Relaxed surfaces of Ti3Si4Se (I-4m2)

Miller indices refer to the conventional cell with roughly a = 3.5 Å, c = 38.9 Å. A slab's termination, or an adsorbate's site, needn't be the most stable one. Unless it was free, the lattice is the bulk crystal's, which may come from another functional.

A (001) slab (2 Se, 8 Si and 6 Ti atoms), relaxed in r2SCAN:
16
Lattice="3.5258 0 0 0 3.5258 0 0 0 32.162" pbc="T T F"
Se 0 0 7.257
Ti 1.763 1.763 8.306
Si 1.763 0 10.3
Si 0 1.763 10.311
Ti 0 0 12.304
Si 1.763 1.763 12.947
Si 1.763 0 14.517
Ti 0 1.763 15.072
Ti 1.763 0 17.09
Si 0 1.763 17.645
Si 1.763 1.763 19.215
Ti 0 0 19.858
Si 1.763 0 21.851
Si 0 1.763 21.862
Ti 1.763 1.763 23.856
Se 0 0 24.905

A (116) slab (10 Se, 40 Si and 30 Ti atoms), relaxed in r2SCAN:
80
Lattice="4.9862 0 0 0 20.8888 0 0 0 25.4224" pbc="T T F"
Si 3.66 18.082 7.378
Se 2.498 8.067 7.522
Ti 0.006 7.285 7.732
Si 2.56 2.107 7.836
Si 1.271 4.938 7.788
Si 3.755 4.954 7.766
Ti 1.229 18.569 7.844
Si 0.012 16.185 7.897
Ti 2.497 15.667 8.024
Si 1.243 13.316 8.244
Si 1.24 0.194 8.294
Ti 0.042 2.617 8.295
Se 0.002 10.082 8.306
Si 3.745 13.309 8.289
Ti 3.727 20.461 8.424
Ti 2.492 10.881 8.862
Ti 2.505 6.383 9.749
Si 1.195 17.116 9.856
Ti 3.704 17.703 10.007
Si 3.756 4.05 10.09
Si 1.252 4.059 10.099
Si 0.033 1.053 10.248
Se 0.01 7.297 10.155
Ti 4.974 14.738 10.256
Ti 2.504 1.719 10.511
Si 2.484 15.221 10.465
Si 1.251 12.412 10.607
Si 3.742 12.398 10.609
Se 2.5 9.151 10.731
Ti 1.24 19.591 10.678
Si 3.728 20.108 10.919
Ti 0.005 10.047 11.061
Ti 0.005 5.469 12.053
Si 3.719 16.295 12.184
Se 2.502 6.367 12.342
Si 1.255 3.133 12.437
Si 3.743 3.147 12.446
Ti 1.231 16.821 12.377
Si 2.482 0.26 12.628
Ti 2.484 13.81 12.574
Ti 4.977 0.83 12.849
Si 4.975 14.38 12.794
Si 1.25 11.494 12.976
Si 3.748 11.507 12.985
Ti 3.724 18.708 13.046
Se 0.009 8.273 13.08
Si 1.226 19.234 13.238
Ti 2.499 9.171 13.369
Ti 2.498 4.593 14.361
Si 1.235 15.421 14.504
Se 0.007 5.489 14.692
Ti 3.733 15.938 14.744
Si 1.249 2.242 14.814
Si 3.744 2.228 14.816
Ti 0.01 12.921 14.911
Si 4.978 20.308 14.957
Si 2.526 13.587 15.174
Ti 2.481 20.791 15.167
Se 2.503 7.343 15.267
Si 1.263 10.59 15.332
Si 3.745 10.582 15.323
Ti 1.211 17.826 15.415
Si 3.688 18.413 15.566
Ti 0.012 8.257 15.673
Ti 4.985 3.759 16.56
Ti 1.234 15.068 16.999
Si 1.252 1.331 17.133
Se 2.495 4.558 17.116
Ti 2.536 12.023 17.128
Si 3.733 14.446 17.128
Si 3.736 1.324 17.178
Ti 0.004 19.862 17.398
Si 2.505 19.344 17.525
Si 3.765 9.702 17.635
Si 0.066 12.534 17.587
Ti 3.722 16.96 17.578
Ti 2.499 7.355 17.691
Si 1.262 9.686 17.657
Se 0.005 6.573 17.901
Si 1.167 17.447 18.044

A (112) slab (10 Se, 40 Si and 30 Ti atoms), relaxed in r2SCAN:
80
Lattice="4.9862 0 0 0 19.6626 0 0 0 26.2724" pbc="T T F"
Si 0.085 3.095 7.217
Ti 2.549 3.656 7.556
Si 1.264 13.847 7.585
Si 3.747 13.835 7.579
Se 2.498 8.57 7.899
Si 1.186 17.909 7.864
Si 3.749 1.351 8.099
Se 4.985 10.714 8.216
Ti 3.721 18.47 8.192
Ti 0.006 7.835 8.289
Ti 1.257 0.792 8.365
Ti 2.491 11.646 8.564
Si 2.51 16.091 8.655
Si 1.254 5.572 8.817
Si 3.755 5.581 8.817
Ti 0.004 15.673 9.003
Si 2.534 2.678 9.806
Ti 0.016 3.37 9.893
Si 1.239 13.478 9.985
Si 3.727 13.474 9.976
Ti 2.497 7.418 10.437
Si 3.65 17.539 10.463
Ti 1.19 18.173 10.517
Se 0.001 8.391 10.637
Ti 3.761 0.478 10.746
Se 2.491 10.356 10.786
Si 1.251 1.042 10.872
Ti 4.981 11.302 10.907
Si 1.248 5.246 11.324
Si 3.746 5.23 11.322
Ti 2.473 15.305 11.416
Si 4.976 15.928 11.529
Si 4.983 2.465 12.281
Ti 2.487 3.084 12.357
Si 1.242 13.161 12.455
Si 3.736 13.165 12.453
Ti 4.985 7.068 12.895
Se 2.495 8.012 12.999
Si 1.235 17.33 12.957
Ti 3.732 17.875 13.007
Ti 1.239 0.207 13.265
Si 3.729 0.752 13.315
Se 0.002 10.07 13.274
Ti 2.492 11.014 13.378
Si 1.242 4.917 13.819
Si 3.735 4.921 13.817
Ti 4.98 14.998 13.916
Si 2.49 15.617 13.991
Si 2.483 2.155 14.743
Ti 4.966 2.777 14.856
Si 3.741 12.836 14.949
Si 1.253 12.852 14.95
Ti 2.488 6.78 15.366
Si 3.744 17.04 15.4
Se 4.985 7.726 15.486
Ti 1.267 17.604 15.526
Se 2.494 9.691 15.636
Si 1.157 0.543 15.809
Ti 0.004 10.665 15.835
Ti 3.683 19.572 15.755
Si 1.234 4.608 16.296
Si 3.732 4.604 16.288
Ti 2.509 14.713 16.38
Si 0.041 15.404 16.466
Ti 2.497 2.409 17.269
Si 1.262 12.501 17.456
Si 3.748 12.511 17.455
Si 0.017 1.991 17.618
Ti 4.984 6.436 17.709
Ti 3.75 17.29 17.907
Ti 2.499 10.247 17.983
Se 2.492 7.368 18.056
Ti 1.228 19.275 18.08
Si 1.256 16.731 18.173
Si 3.679 0.173 18.408
Se 0.004 9.512 18.373
Si 1.254 4.248 18.694
Si 3.758 4.235 18.687
Ti 0.056 14.426 18.716
Si 2.578 14.987 19.056

A (118) slab (10 Se, 40 Si and 30 Ti atoms), relaxed in r2SCAN:
80
Lattice="4.9862 0 0 2.4931 21.9055 0 0 0 25.0021" pbc="T T F"
Si 6.167 12.032 7.226
Se 2.494 4.108 7.411
Si 2.508 10.076 7.524
Si 1.259 7.25 7.644
Si 3.732 7.255 7.599
Ti 4.994 9.592 7.603
Ti 3.734 12.449 7.742
Ti 4.986 4.855 7.994
Si 5.053 16.835 8.226
Se 2.495 0.665 8.438
Si 6.24 19.591 8.447
Ti 6.226 14.267 8.537
Si 3.738 14.883 8.482
Si 3.771 19.575 8.469
Ti 2.496 21.865 8.602
Ti 2.532 17.254 8.746
Se 4.989 2.772 9.499
Si 3.688 10.797 9.587
Ti 2.48 8.416 9.746
Ti 6.199 11.355 9.799
Si 1.242 6.08 9.869
Si 3.744 6.092 9.872
Ti 2.497 3.673 9.995
Si 4.977 8.847 9.981
Si 2.527 15.522 10.52
Ti 4.995 20.841 10.595
Ti 3.733 13.148 10.68
Si 3.741 18.512 10.701
Si 6.247 18.504 10.692
Ti 4.996 16.152 10.847
Si 6.221 13.629 10.975
Se 2.502 21.706 11.024
Se 2.5 1.645 11.75
Si 1.22 9.73 11.815
Ti 4.978 7.234 11.946
Si 1.253 4.893 12.088
Si 3.743 4.879 12.078
Ti 3.72 10.23 12.06
Ti 4.99 2.519 12.201
Si 2.483 7.771 12.219
Si 4.976 14.476 12.784
Ti 2.497 19.727 12.801
Ti 6.213 12.016 12.942
Si 3.746 17.353 12.914
Si 6.236 17.367 12.924
Ti 2.485 15.012 13.056
Si 3.713 12.516 13.188
Se 4.993 20.602 13.253
Se 4.995 0.541 13.979
Si 3.728 8.617 14.028
Ti 2.503 6.095 14.155
Si 1.248 3.735 14.301
Si 3.754 3.742 14.31
Ti 1.239 9.098 14.322
Ti 2.502 1.406 14.408
Si 5.02 6.725 14.482
Si 2.484 13.4 15.021
Ti 4.99 18.573 15.008
Si 3.736 16.166 15.133
Si 6.237 16.154 15.13
Ti 3.706 10.891 15.203
Ti 4.973 13.83 15.256
Si 6.181 11.45 15.415
Se 2.496 19.474 15.503
Ti 5.025 4.993 16.256
Ti 4.989 0.381 16.4
Si 1.277 2.671 16.534
Si 1.245 7.364 16.52
Ti 3.733 7.979 16.465
Si 3.747 2.655 16.555
Se 4.988 21.581 16.564
Si 2.56 5.412 16.776
Ti 2.493 17.392 17.008
Ti 1.241 9.798 17.26
Ti 2.501 12.654 17.4
Si 3.752 14.997 17.358
Si 6.225 14.991 17.403
Si 5.001 12.17 17.478
Se 4.987 18.138 17.592
Si 3.674 10.215 17.776

A (215) slab (14 Se, 56 Si and 42 Ti atoms), relaxed in r2SCAN with the first 42 atoms held:
112
Lattice="7.8839 0 0 -3.942 19.8983 0 0 0 25.6442" pbc="T T F"
Si 1.577 5.25 10.904
Se -1.577 13.058 10.935
Ti 3.154 1.041 10.951
Si -3.154 16.113 11.122
Si 0 8.002 11.152
Ti 5.519 3.176 11.323
Ti 3.942 6.041 11.549
Ti -1.577 10.126 11.527
Ti 0.788 14.145 11.519
Ti 3.154 18.231 11.498
Si 5.519 0.655 11.833
Si 2.365 8.146 11.928
Si -0.788 16.281 11.892
Si 0 3.875 11.987
Se 0.788 11.213 12.112
Si -2.365 19.022 12.143
Si 6.307 5.562 12.45
Ti 0 1.353 12.496
Se 3.154 13.371 12.48
Si 4.73 8.314 12.698
Si 1.577 16.426 12.667
Ti 2.365 3.488 12.869
Ti 0 18.543 13.044
Ti 0.788 6.353 13.094
Ti 3.154 10.439 13.073
Ti -2.365 14.458 13.065
Si 2.365 0.967 13.379
Si 3.942 16.594 13.438
Si 4.73 4.187 13.532
Si -0.788 8.459 13.473
Se 5.519 11.525 13.658
Si 2.365 19.334 13.688
Ti 4.73 1.666 14.042
Si 3.154 5.875 13.995
Se 0 13.683 14.026
Si 1.577 8.627 14.243
Si -1.577 16.738 14.213
Ti 7.096 3.801 14.415
Ti 5.519 6.665 14.64
Ti 0 10.751 14.618
Ti 2.365 14.77 14.611
Ti -3.154 18.855 14.589
Si 1.716 3.009 7.33
Si -0.916 18.237 7.341
Si 0.026 4.572 7.674
Se 4.84 12.484 7.768
Ti 1.634 0.469 7.936
Si 3.326 16.003 8.034
Si 6.321 7.416 8.125
Ti 3.904 2.555 8.371
Ti 1.457 17.649 8.447
Ti 2.307 5.302 8.541
Si 4.029 0.02 8.574
Si 6.346 3.195 8.722
Ti 4.928 9.661 8.685
Ti -0.911 13.433 8.682
Si 0.782 7.51 8.812
Si -2.356 15.644 8.801
Si 3.882 18.515 8.752
Se -0.642 10.508 8.952
Si 4.756 4.977 9.146
Se 1.555 12.888 9.2
Ti 6.299 0.708 9.448
Si 3.153 7.73 9.41
Si -0.003 15.812 9.503
Ti 0.823 2.821 9.795
Ti -1.59 17.985 9.934
Ti -0.778 5.693 10.028
Ti 3.936 13.839 9.977
Ti 1.548 9.838 10.12
Si 0.769 0.287 10.282
Si 2.349 15.958 10.305
Si 5.52 7.825 10.384
Si 3.191 3.62 10.474
Se 3.906 10.955 10.562
Si 0.765 18.736 10.592
Si 7.139 1.205 14.94
Si 3.93 8.768 15.03
Si 0.765 16.919 14.998
Si 1.605 4.479 15.068
Se 2.391 11.884 15.087
Si -0.779 19.692 15.234
Ti 1.592 1.975 15.622
Si -0.024 6.085 15.577
Se 4.771 13.951 15.566
Si 3.137 17.052 15.732
Si -1.584 8.958 15.82
Ti 3.95 4.107 15.941
Ti -0.761 15.062 16.034
Ti 2.325 6.959 16.104
Ti 4.73 11.077 16.147
Ti 1.54 19.207 16.097
Si 0.785 9.074 16.645
Si 3.981 1.561 16.665
Si -2.39 17.169 16.653
Si 6.198 4.855 16.889
Se -0.772 12.042 16.914
Ti 6.418 2.312 17.016
Si 3.8 19.857 17.054
Si 4.591 6.608 17.19
Se 1.436 14.328 17.187
Ti 0.694 4.187 17.335
Si 3.119 9.265 17.335
Si -0.01 17.422 17.337
Ti 1.708 11.524 17.369
Ti 3.735 15.241 17.433
Ti -1.581 19.554 17.539
Ti -0.839 7.271 17.584
Si 2.413 17.492 17.972
Si 5.344 8.998 18.114
Si 0.859 1.724 18.181
Se 3.839 12.425 18.336

A (114) slab (10 Se, 40 Si and 30 Ti atoms), relaxed in r2SCAN:
80
Lattice="4.9862 0 0 2.4931 20.1312 0 0 0 26.3385" pbc="T T F"
Se 2.502 11.483 7.216
Si 3.812 5.673 7.529
Si 1.283 5.788 7.577
Si 5.032 3.257 7.816
Ti 4.995 11.976 7.849
Si 3.652 18.431 7.81
Ti 6.205 18.955 8.24
Ti 2.491 3.63 8.26
Si 3.721 1.34 8.5
Si 4.992 16.603 8.49
Ti 1.229 0.765 8.648
Ti 2.497 16.076 8.673
Ti 5.014 7.368 9.215
Se 2.525 8.226 9.159
Si 3.737 13.77 9.187
Si 6.234 13.779 9.156
Se 4.998 10.352 9.656
Si 1.252 5.203 9.934
Si 3.754 5.21 9.922
Ti 2.5 11.418 9.955
Si 2.517 2.346 10.382
Si 6.168 17.684 10.369
Ti 3.692 18.263 10.47
Ti 4.994 3 10.568
Ti 3.722 0.063 10.989
Ti 4.976 15.331 10.978
Si 1.221 0.586 11.178
Si 2.484 15.887 11.157
Ti 2.506 6.926 11.552
Si 3.747 13.049 11.597
Si 6.235 13.063 11.598
Se 5.001 7.821 11.765
Se 2.506 9.807 12.095
Si 1.253 4.635 12.328
Si 3.75 4.621 12.319
Ti 5.002 10.746 12.346
Si 4.977 1.786 12.8
Si 3.716 17.093 12.774
Ti 6.215 17.625 12.907
Ti 2.482 2.382 12.961
Ti 2.482 14.661 13.377
Ti 3.722 19.55 13.432
Si 4.977 15.257 13.538
Si 6.209 20.082 13.564
Ti 5.002 6.297 13.992
Si 3.75 12.423 14.02
Si 6.239 12.409 14.01
Se 2.506 7.236 14.244
Se 5.001 9.223 14.574
Si 1.249 3.98 14.741
Si 3.747 3.994 14.741
Ti 2.506 10.118 14.787
Si 2.484 1.156 15.182
Si 6.207 16.457 15.161
Ti 3.722 16.981 15.35
Ti 4.976 1.713 15.361
Ti 4.994 14.043 15.77
Ti 6.185 18.912 15.869
Si 2.517 14.698 15.957
Si 3.675 19.491 15.969
Ti 2.5 5.625 16.383
Si 3.754 11.834 16.417
Si 6.238 11.841 16.405
Se 4.998 6.692 16.682
Ti 5.014 9.675 17.124
Si 1.247 3.264 17.183
Si 3.737 3.274 17.152
Se 2.525 8.818 17.179
Ti 2.497 0.968 17.665
Ti 6.215 16.279 17.69
Si 4.992 0.44 17.848
Si 3.721 15.704 17.839
Ti 2.491 13.414 18.078
Ti 3.712 18.219 18.098
Ti 4.995 5.067 18.489
Si 5.032 13.786 18.522
Si 6.145 18.744 18.528
Si 6.269 11.256 18.761
Si 3.812 11.371 18.81
Se 2.502 5.561 19.123

A (114) slab (10 Se, 40 Si and 30 Ti atoms), relaxed in r2SCAN with the first 29 atoms held:
80
Lattice="4.9862 0 0 2.4931 20.1312 0 0 0 26.891" pbc="T T F"
Si 1.247 2.803 11.58
Si 3.74 2.815 11.583
Se 4.986 7.967 11.613
Ti 2.493 8.887 11.848
Si 4.986 20.071 12.134
Si 6.233 15.221 12.181
Ti 4.986 0.568 12.295
Ti 3.74 15.757 12.318
Ti 4.986 12.771 12.841
Ti 6.233 17.713 12.818
Si 2.493 13.398 13.002
Si 3.74 18.249 12.955
Ti 2.493 4.451 13.288
Se 4.986 5.371 13.523
Si 3.74 10.524 13.553
Si 6.233 10.535 13.556
Si 1.247 2.197 13.998
Si 3.74 2.186 13.995
Se 2.493 7.35 14.029
Ti 4.986 8.27 14.264
Si 2.493 19.454 14.55
Si 3.74 14.603 14.596
Ti 6.233 15.139 14.733
Ti 4.986 20.081 14.71
Ti 3.74 17.095 15.233
Ti 2.493 12.153 15.257
Si 4.986 12.781 15.417
Si 6.233 17.632 15.371
Ti 4.986 3.834 15.703
Si 6.151 16.437 7.225
Ti 3.734 17.029 7.648
Si 2.532 14.633 7.961
Si 3.809 19.538 8.004
Ti 5.013 14.104 8.139
Ti 6.237 18.822 8.106
Se 4.974 6.486 8.53
Si 3.749 11.784 8.625
Si 6.252 11.781 8.668
Ti 2.477 5.719 8.828
Se 2.488 8.575 9.085
Si 1.226 3.413 9.153
Si 3.736 3.408 9.188
Si 4.956 0.682 9.464
Ti 4.986 9.43 9.535
Si 3.705 15.773 9.791
Ti 2.474 1.133 9.874
Ti 6.207 16.386 9.896
Ti 2.497 13.438 10.446
Ti 3.776 18.308 10.386
Si 4.993 13.956 10.605
Si 6.297 18.917 10.571
Ti 4.984 5.074 10.944
Si 3.746 11.164 11.08
Si 6.242 11.155 11.082
Se 2.492 6.047 11.226
Se 2.493 4.776 15.93
Si 1.242 9.896 15.995
Si 3.742 9.904 16.002
Se 4.988 6.671 16.325
Si 1.242 1.559 16.452
Si 3.732 1.57 16.459
Ti 2.494 7.629 16.613
Si 4.939 18.805 16.925
Ti 3.719 14.467 17.1
Ti 2.472 19.4 17.066
Si 6.209 13.939 17.256
Ti 5.011 11.548 17.599
Ti 6.21 16.532 17.619
Ti 2.487 3.305 17.997
Si 2.535 12.102 17.974
Si 3.72 16.912 18.012
Si 1.259 9.299 18.395
Si 3.739 9.29 18.418
Se 4.983 4.137 18.462
Ti 4.984 6.979 18.725
Si 1.226 0.953 18.881
Si 3.74 0.958 18.867
Se 2.49 6.217 19.017
Ti 4.933 18.846 19.376
Si 2.422 18.26 19.478

A (110) slab (10 Se, 40 Si and 30 Ti atoms), relaxed in r2SCAN with the first 32 atoms held:
80
Lattice="4.9862 0 0 -2.4931 19.5039 0 0 0 25.919" pbc="T T F"
Ti 3.74 1.009 11.09
Si 1.247 1.563 11.09
Si 1.247 5.774 11.09
Si 3.74 5.762 11.09
Si -1.247 13.742 11.09
Si 1.247 13.73 11.09
Si 1.247 17.941 11.09
Ti -1.247 18.494 11.09
Si 0 3.125 12.336
Ti 2.493 3.773 12.336
Ti 0 7.781 12.336
Se 2.493 8.731 12.336
Se 0 10.773 12.336
Ti 2.493 11.722 12.336
Ti 0 15.731 12.336
Si 2.493 16.379 12.336
Ti 1.247 1.009 13.583
Si 3.74 1.563 13.583
Si 1.247 5.762 13.583
Si 3.74 5.774 13.583
Si -1.247 13.73 13.583
Si 1.247 13.742 13.583
Si -1.247 17.941 13.583
Ti 1.247 18.494 13.583
Si 2.493 3.125 14.829
Ti 0 3.773 14.829
Ti 2.493 7.781 14.829
Se 0 8.731 14.829
Se 2.493 10.773 14.829
Ti 0 11.722 14.829
Ti 2.493 15.731 14.829
Si 0 16.379 14.829
Si 0.073 3.136 7.239
Se 2.495 8.651 7.21
Se -0.002 10.853 7.21
Si 2.42 16.368 7.239
Ti 2.543 3.743 7.499
Ti -0.05 15.761 7.499
Ti 0.003 7.941 7.686
Ti 2.49 11.563 7.686
Si 3.743 1.52 8.343
Si -1.25 17.984 8.343
Si 1.252 5.784 8.535
Si 3.751 5.792 8.538
Si -1.258 13.712 8.538
Si 1.241 13.72 8.535
Ti 1.255 1.051 8.638
Ti 1.238 18.453 8.638
Si 2.536 3.071 9.86
Ti 0.016 3.744 9.863
Ti 2.495 7.798 9.895
Se 0 8.794 9.93
Se 2.493 10.71 9.93
Ti -0.002 11.706 9.895
Ti 2.477 15.76 9.863
Si -0.043 16.433 9.86
Ti 3.671 0.968 16.069
Si 1.159 1.645 16.065
Si 1.244 5.747 16.063
Si 3.744 5.739 16.051
Si -1.251 13.765 16.051
Si 1.249 13.757 16.063
Si 1.334 17.859 16.065
Ti -1.178 18.535 16.069
Ti -0.002 7.733 17.207
Ti 2.495 11.771 17.207
Ti 2.521 3.678 17.296
Ti -0.028 15.826 17.296
Se 2.491 8.67 17.425
Se 0.003 10.834 17.425
Si 0.041 3.294 17.687
Si 2.452 16.21 17.687
Ti 1.246 0.933 18.425
Ti 1.247 18.571 18.425
Si 1.255 5.662 18.485
Si 3.758 5.685 18.472
Si -1.264 13.819 18.472
Si 1.238 13.842 18.485
Si 3.682 1.592 18.689
Si -1.189 17.912 18.689

A (105) slab (8 Se, 32 Si and 24 Ti atoms), relaxed in r2SCAN with the first 24 atoms held:
64
Lattice="3.5258 0 0 -1.7629 21.4032 0 0 0 27.648" pbc="T T F"
Si 1.763 14.841 11.622
Si 0 19.393 11.745
Si 1.763 6.715 11.819
Si 0 11.267 11.941
Ti 0 16.855 12.532
Ti 1.763 4.148 12.593
Ti 0 8.527 12.638
Ti 1.763 21.234 12.577
Ti 0 13.611 13.001
Si 0 5.978 13.42
Si 1.763 18.678 13.356
Se 0 2.557 13.809
Ti 1.763 11.045 13.776
Si 1.763 15.539 13.872
Si 1.763 8.391 14.511
Se 0 21.373 14.574
Si 1.763 13.389 14.835
Si 1.763 5.263 15.032
Si 0 17.941 14.958
Si 0 9.815 15.154
Ti 0 15.403 15.745
Ti 1.763 2.696 15.806
Ti 1.763 19.782 15.79
Ti 0 7.075 15.851
Ti 1.763 14.033 7.706
Si 1.763 11.364 7.855
Se 1.763 3.003 8.126
Si 1.763 16.528 8.295
Si 1.763 7.908 8.538
Si 0 20.862 8.546
Si 0 12.626 8.721
Ti 0 18.348 9.346
Ti 0 1.475 9.383
Ti 0 9.933 9.395
Ti 1.763 5.426 9.536
Ti 0 15.074 9.747
Si 0 7.372 10.108
Si 1.763 20.206 10.066
Se 0 3.945 10.64
Ti 1.763 12.487 10.558
Si 1.763 16.981 10.599
Si 1.763 9.813 11.246
Se 1.763 1.444 11.376
Ti 0 12.159 16.213
Si 0 4.504 16.629
Si 1.763 17.237 16.557
Se 0 1.08 17.019
Ti 1.763 9.616 17.018
Si 1.763 14.163 17.124
Se 0 19.985 17.746
Si 1.763 7.002 17.809
Si 1.763 12.003 18.038
Si 1.763 3.707 18.305
Si 0 16.547 18.269
Si 0 8.334 18.594
Ti 1.763 18.496 18.843
Ti 0 5.523 18.94
Ti 1.763 1.046 19.012
Ti 0 13.98 19.007
Ti 0 10.82 19.339
Si 0 3.094 19.865
Si 1.763 16.036 19.856
Si 1.763 12.413 20.324
Se 1.763 20.926 20.26
